Relaxed crystal structures

TiMoC2 (R3m), relaxed in r2SCAN:
{"group": "R3m", "cell": {"a": 3.005, "c": 15.748}, "sites": [["Ti", "3a", 0, 0, 0], ["Mo", "3a", 0, 0, 0.1758], ["C", "3a", 0, 0, 0.4226], ["C", "3a", 0, 0, 0.5902]]}

TiMoC2 (P-6m2), relaxed in r2SCAN:
{"group": "P-6m2", "cell": {"a": 3.006, "c": 5.2}, "sites": [["Ti", "1a", 0, 0, 0], ["Mo", "1d", "1/3", "2/3", 0.5], ["C", "2i", "2/3", "1/3", 0.2538]]}

TiWC2 (P-6m2), relaxed in r2SCAN:
{"group": "P-6m2", "cell": {"a": 3.004, "c": 5.218}, "sites": [["Ti", "1a", 0, 0, 0], ["W", "1d", "1/3", "2/3", 0.5], ["C", "2i", "2/3", "1/3", 0.2534]]}

TaNbC2 (P-6m2), relaxed in r2SCAN:
{"group": "P-6m2", "cell": {"a": 3.104, "c": 5.346}, "sites": [["Ta", "1a", 0, 0, 0], ["Nb", "1d", "1/3", "2/3", 0.5], ["C", "2i", "2/3", "1/3", 0.2486]]}

TiWC2 (R3m), relaxed in PBEsol:
{"group": "R3m", "cell": {"a": 2.988, "c": 15.713}, "sites": [["Ti", "3a", 0, 0, 0], ["W", "3a", 0, 0, 0.1764], ["C", "3a", 0, 0, 0.423], ["C", "3a", 0, 0, 0.5907]]}

ScTcC2 (R3m), relaxed in r2SCAN:
{"group": "R3m", "cell": {"a": 3.025, "c": 16.412}, "sites": [["Sc", "3a", 0, 0, 0], ["Tc", "3a", 0, 0, 0.1742], ["C", "3a", 0, 0, 0.4296], ["C", "3a", 0, 0, 0.5815]]}
